Relaxed structures from a DFT study of CH3C(CH3)NH adsorbed on N-terminated ε-TaN(10-11)

They can include metastable forms and reference structures, such as a clean host or a free molecule. Learned potentials proposed many of the starting structures, and made any amorphous part.

A slab (C3H7N49Ta48), relaxed in rev-vdW-DF2 with the first 56 atoms held:
107
Lattice="10.7408 0 0 0 10.4199 0 0 0 27.5" pbc="T T F"
N 3.712 1.023 6
N 9.083 3.628 6
N 3.712 6.233 6
N 9.083 8.838 6
Ta 5.541 0 6.553
Ta 0.17 2.605 6.553
Ta 5.541 5.21 6.553
Ta 0.17 7.815 6.553
Ta 2.224 0 6.961
N 7.594 0.559 6.961
Ta 7.594 2.605 6.961
N 2.224 3.164 6.961
Ta 2.224 5.21 6.961
N 7.594 5.769 6.961
Ta 7.594 7.815 6.961
N 2.224 8.374 6.961
Ta 9.648 0 7.369
Ta 4.277 2.605 7.369
Ta 9.648 5.21 7.369
Ta 4.277 7.815 7.369
N 0.735 1.023 7.922
N 6.106 3.628 7.922
N 0.735 6.233 7.922
N 6.106 8.838 7.922
N 5.292 1.023 8.447
N 10.662 3.628 8.447
N 5.292 6.233 8.447
N 10.662 8.838 8.447
Ta 7.12 0 9
Ta 1.75 2.605 9
Ta 7.12 5.21 9
Ta 1.75 7.815 9
Ta 3.803 0 9.408
N 9.174 0.559 9.408
Ta 9.174 2.605 9.408
N 3.803 3.164 9.408
Ta 3.803 5.21 9.408
N 9.174 5.769 9.408
Ta 9.174 7.815 9.408
N 3.803 8.374 9.408
Ta 0.486 0 9.816
Ta 5.857 2.605 9.816
Ta 0.486 5.21 9.816
Ta 5.857 7.815 9.816
N 2.315 1.023 10.369
N 7.685 3.628 10.369
N 2.315 6.233 10.369
N 7.685 8.838 10.369
N 6.872 1.023 10.894
N 1.501 3.628 10.894
N 6.872 6.233 10.894
N 1.501 8.838 10.894
Ta 8.7 0 11.447
Ta 3.33 2.605 11.447
Ta 8.7 5.21 11.447
Ta 3.33 7.815 11.447
Ta 0.026 2.578 11.844
Ta 5.384 10.412 11.842
N 0.01 0.536 11.856
N 5.383 3.17 11.859
Ta 5.385 5.21 11.86
N 0.005 5.761 11.855
Ta 0.016 7.799 11.855
N 5.384 8.371 11.858
Ta 7.438 2.609 12.269
Ta 2.051 5.207 12.278
Ta 7.437 7.816 12.266
Ta 2.065 10.419 12.26
N 3.904 1.028 12.792
N 9.29 3.611 12.796
N 3.896 6.237 12.804
N 9.257 8.828 12.796
N 8.414 1 13.315
N 3.047 3.612 13.338
N 3.042 8.825 13.319
N 8.435 6.196 13.356
Ta 4.977 2.64 13.94
Ta 10.337 5.154 13.943
Ta 4.967 7.846 13.939
Ta 10.33 10.39 13.931
Ta 6.861 0.023 14.26
N 1.628 0.555 14.315
Ta 1.514 2.561 14.255
N 7.014 3.215 14.318
N 1.617 5.807 14.35
Ta 1.5 7.828 14.252
N 6.95 8.44 14.273
Ta 6.888 5.235 14.353
Ta 3.726 0.042 14.592
Ta 9.108 2.572 14.594
Ta 3.734 5.258 14.606
Ta 8.981 7.809 14.655
N 0.006 8.763 15.131
N 5.368 0.987 15.162
N 0.025 3.484 15.162
N 5.333 6.232 15.199
N 9.698 6.137 15.775
C 8.3 6.136 16.232
H 10.391 6.302 16.52
H 8.31 8.412 16.617
H 8.209 3.972 16.662
C 7.937 4.94 17.12
C 8.042 7.409 17.068
H 6.972 7.502 17.3
H 6.861 4.912 17.355
H 8.646 7.391 17.995
H 8.496 5 18.075

A slab (C3H7N49Ta48), relaxed in rev-vdW-DF2 with the first 56 atoms held:
107
Lattice="10.7408 0 0 0 10.4199 0 0 0 27.5" pbc="T T F"
N 3.712 1.023 6
N 9.083 3.628 6
N 3.712 6.233 6
N 9.083 8.838 6
Ta 5.541 0 6.553
Ta 0.17 2.605 6.553
Ta 5.541 5.21 6.553
Ta 0.17 7.815 6.553
Ta 2.224 0 6.961
N 7.594 0.559 6.961
Ta 7.594 2.605 6.961
N 2.224 3.164 6.961
Ta 2.224 5.21 6.961
N 7.594 5.769 6.961
Ta 7.594 7.815 6.961
N 2.224 8.374 6.961
Ta 9.648 0 7.369
Ta 4.277 2.605 7.369
Ta 9.648 5.21 7.369
Ta 4.277 7.815 7.369
N 0.735 1.023 7.922
N 6.106 3.628 7.922
N 0.735 6.233 7.922
N 6.106 8.838 7.922
N 5.292 1.023 8.447
N 10.662 3.628 8.447
N 5.292 6.233 8.447
N 10.662 8.838 8.447
Ta 7.12 0 9
Ta 1.75 2.605 9
Ta 7.12 5.21 9
Ta 1.75 7.815 9
Ta 3.803 0 9.408
N 9.174 0.559 9.408
Ta 9.174 2.605 9.408
N 3.803 3.164 9.408
Ta 3.803 5.21 9.408
N 9.174 5.769 9.408
Ta 9.174 7.815 9.408
N 3.803 8.374 9.408
Ta 0.486 0 9.816
Ta 5.857 2.605 9.816
Ta 0.486 5.21 9.816
Ta 5.857 7.815 9.816
N 2.315 1.023 10.369
N 7.685 3.628 10.369
N 2.315 6.233 10.369
N 7.685 8.838 10.369
N 6.872 1.023 10.894
N 1.501 3.628 10.894
N 6.872 6.233 10.894
N 1.501 8.838 10.894
Ta 8.7 0 11.447
Ta 3.33 2.605 11.447
Ta 8.7 5.21 11.447
Ta 3.33 7.815 11.447
Ta 0.014 7.806 11.845
Ta 5.389 10.405 11.849
N 0.008 0.548 11.855
Ta 0.023 2.589 11.855
N 5.377 3.162 11.854
Ta 5.382 5.204 11.853
N 0.017 5.766 11.86
N 5.383 8.366 11.857
Ta 7.436 2.603 12.269
Ta 2.079 5.211 12.269
Ta 7.436 7.811 12.266
Ta 2.065 10.414 12.265
N 3.904 1.018 12.791
N 9.277 3.627 12.797
N 3.898 6.245 12.793
N 9.269 8.837 12.794
N 8.412 1 13.34
N 8.414 6.206 13.334
N 3.044 8.816 13.33
N 3.044 3.597 13.361
Ta 10.342 0.018 13.934
Ta 4.981 2.617 13.927
Ta 10.354 5.241 13.933
Ta 4.977 7.819 13.929
N 1.635 0.569 14.325
Ta 1.488 2.577 14.26
N 7.01 3.192 14.326
Ta 6.859 5.2 14.261
N 1.611 5.837 14.27
Ta 1.484 7.83 14.261
N 6.999 8.401 14.319
Ta 6.863 10.411 14.271
Ta 3.734 0.023 14.589
Ta 9.113 2.633 14.592
Ta 9.096 7.84 14.595
Ta 3.712 5.21 14.682
N 5.373 0.981 15.165
N 0.016 3.592 15.166
N 5.379 6.176 15.157
N 10.731 8.798 15.163
N 2.825 4.707 16.597
H 1.797 4.783 16.575
H 5.141 3.562 17.118
C 3.3 4.395 17.774
H 5.293 5.176 17.808
C 4.766 4.215 17.935
H 1.338 4.311 18.671
H 5.024 3.785 18.911
C 2.393 4.159 18.936
H 2.521 3.128 19.309
H 2.651 4.827 19.773

A slab (C3H7N49Ta48), relaxed in rev-vdW-DF2 with the first 56 atoms held:
107
Lattice="10.7408 0 0 0 10.4199 0 0 0 27.5" pbc="T T F"
N 3.712 1.023 6
N 9.083 3.628 6
N 3.712 6.233 6
N 9.083 8.838 6
Ta 5.541 0 6.553
Ta 0.17 2.605 6.553
Ta 5.541 5.21 6.553
Ta 0.17 7.815 6.553
Ta 2.224 0 6.961
N 7.594 0.559 6.961
Ta 7.594 2.605 6.961
N 2.224 3.164 6.961
Ta 2.224 5.21 6.961
N 7.594 5.769 6.961
Ta 7.594 7.815 6.961
N 2.224 8.374 6.961
Ta 9.648 0 7.369
Ta 4.277 2.605 7.369
Ta 9.648 5.21 7.369
Ta 4.277 7.815 7.369
N 0.735 1.023 7.922
N 6.106 3.628 7.922
N 0.735 6.233 7.922
N 6.106 8.838 7.922
N 5.292 1.023 8.447
N 10.662 3.628 8.447
N 5.292 6.233 8.447
N 10.662 8.838 8.447
Ta 7.12 0 9
Ta 1.75 2.605 9
Ta 7.12 5.21 9
Ta 1.75 7.815 9
Ta 3.803 0 9.408
N 9.174 0.559 9.408
Ta 9.174 2.605 9.408
N 3.803 3.164 9.408
Ta 3.803 5.21 9.408
N 9.174 5.769 9.408
Ta 9.174 7.815 9.408
N 3.803 8.374 9.408
Ta 0.486 0 9.816
Ta 5.857 2.605 9.816
Ta 0.486 5.21 9.816
Ta 5.857 7.815 9.816
N 2.315 1.023 10.369
N 7.685 3.628 10.369
N 2.315 6.233 10.369
N 7.685 8.838 10.369
N 6.872 1.023 10.894
N 1.501 3.628 10.894
N 6.872 6.233 10.894
N 1.501 8.838 10.894
Ta 8.7 0 11.447
Ta 3.33 2.605 11.447
Ta 8.7 5.21 11.447
Ta 3.33 7.815 11.447
Ta 0.026 2.581 11.843
Ta 5.386 10.413 11.841
N 0.012 0.54 11.853
N 5.382 3.167 11.857
Ta 5.387 5.205 11.851
N 0.003 5.765 11.852
Ta 0.01 7.807 11.857
N 5.39 8.372 11.859
Ta 7.436 2.611 12.272
Ta 2.058 5.208 12.27
Ta 7.446 7.814 12.28
Ta 2.068 10.417 12.257
N 3.906 1.026 12.791
N 9.29 3.619 12.789
N 3.897 6.233 12.796
N 9.258 8.832 12.812
N 8.421 1.007 13.32
N 3.051 3.608 13.331
N 3.045 8.823 13.315
N 8.444 6.184 13.375
Ta 4.979 2.635 13.94
Ta 10.367 5.184 13.913
Ta 4.97 7.846 13.938
Ta 10.341 10.388 13.927
Ta 1.522 2.564 14.247
Ta 6.866 0.027 14.26
N 1.631 0.557 14.31
N 7.018 3.207 14.344
N 1.63 5.8 14.342
Ta 1.505 7.819 14.252
N 6.946 8.462 14.261
Ta 6.881 5.221 14.374
Ta 3.726 0.038 14.591
Ta 9.116 2.602 14.584
Ta 3.722 5.251 14.601
Ta 9.016 7.756 14.714
N 0.039 3.542 15.119
N 0.034 8.767 15.115
N 5.365 0.983 15.162
N 5.293 6.235 15.185
N 7.81 6.407 15.986
C 9.16 6.355 16.503
H 7.122 6.88 16.588
H 9.096 4.213 16.868
H 9.085 8.572 16.873
C 9.531 5.122 17.307
H 10.615 4.963 17.388
C 9.367 7.605 17.367
H 10.404 7.724 17.703
H 8.683 7.544 18.237
H 9.109 5.224 18.325

A slab (C3H7N49Ta48), relaxed in rev-vdW-DF2 with the first 56 atoms held:
107
Lattice="10.7408 0 0 0 10.4199 0 0 0 27.5" pbc="T T F"
N 3.712 1.023 6
N 9.083 3.628 6
N 3.712 6.233 6
N 9.083 8.838 6
Ta 5.541 0 6.553
Ta 0.17 2.605 6.553
Ta 5.541 5.21 6.553
Ta 0.17 7.815 6.553
Ta 2.224 0 6.961
N 7.594 0.559 6.961
Ta 7.594 2.605 6.961
N 2.224 3.164 6.961
Ta 2.224 5.21 6.961
N 7.594 5.769 6.961
Ta 7.594 7.815 6.961
N 2.224 8.374 6.961
Ta 9.648 0 7.369
Ta 4.277 2.605 7.369
Ta 9.648 5.21 7.369
Ta 4.277 7.815 7.369
N 0.735 1.023 7.922
N 6.106 3.628 7.922
N 0.735 6.233 7.922
N 6.106 8.838 7.922
N 5.292 1.023 8.447
N 10.662 3.628 8.447
N 5.292 6.233 8.447
N 10.662 8.838 8.447
Ta 7.12 0 9
Ta 1.75 2.605 9
Ta 7.12 5.21 9
Ta 1.75 7.815 9
Ta 3.803 0 9.408
N 9.174 0.559 9.408
Ta 9.174 2.605 9.408
N 3.803 3.164 9.408
Ta 3.803 5.21 9.408
N 9.174 5.769 9.408
Ta 9.174 7.815 9.408
N 3.803 8.374 9.408
Ta 0.486 0 9.816
Ta 5.857 2.605 9.816
Ta 0.486 5.21 9.816
Ta 5.857 7.815 9.816
N 2.315 1.023 10.369
N 7.685 3.628 10.369
N 2.315 6.233 10.369
N 7.685 8.838 10.369
N 6.872 1.023 10.894
N 1.501 3.628 10.894
N 6.872 6.233 10.894
N 1.501 8.838 10.894
Ta 8.7 0 11.447
Ta 3.33 2.605 11.447
Ta 8.7 5.21 11.447
Ta 3.33 7.815 11.447
Ta 0.014 2.598 11.842
Ta 5.396 5.183 11.844
N 0.014 0.556 11.858
N 5.38 3.141 11.856
N 0.013 5.775 11.859
Ta 0.015 7.815 11.86
N 5.376 8.366 11.855
Ta 5.386 10.404 11.855
Ta 2.066 0.001 12.266
Ta 7.436 2.604 12.26
Ta 2.068 5.214 12.269
Ta 7.421 7.812 12.278
N 3.886 1.013 12.796
N 9.275 3.633 12.792
N 3.92 6.217 12.796
N 9.267 8.842 12.804
N 8.412 1.011 13.319
N 3.044 3.605 13.315
N 8.418 6.217 13.338
N 3.065 8.801 13.355
Ta 10.337 0.031 13.939
Ta 4.96 2.576 13.931
Ta 10.348 5.245 13.94
Ta 4.966 7.759 13.944
Ta 6.87 0.013 14.252
N 1.579 0.625 14.273
Ta 1.491 2.628 14.26
N 6.998 3.16 14.314
Ta 6.885 5.166 14.255
N 1.644 5.82 14.318
N 6.987 8.412 14.35
Ta 1.518 7.841 14.353
Ta 9.097 2.647 14.592
Ta 3.738 5.177 14.594
Ta 9.104 7.864 14.606
Ta 3.611 10.415 14.655
N 5.377 0.949 15.131
N 10.739 3.592 15.162
N 5.395 6.089 15.162
N 10.703 8.837 15.199
N 4.329 8.742 15.775
C 2.931 8.746 16.232
H 5.022 8.909 16.519
H 2.947 0.603 16.618
H 2.835 6.584 16.662
C 2.563 7.551 17.119
C 2.678 10.02 17.068
H 1.609 10.115 17.304
H 1.486 7.526 17.35
H 3.284 10 17.994
H 3.118 7.61 18.076
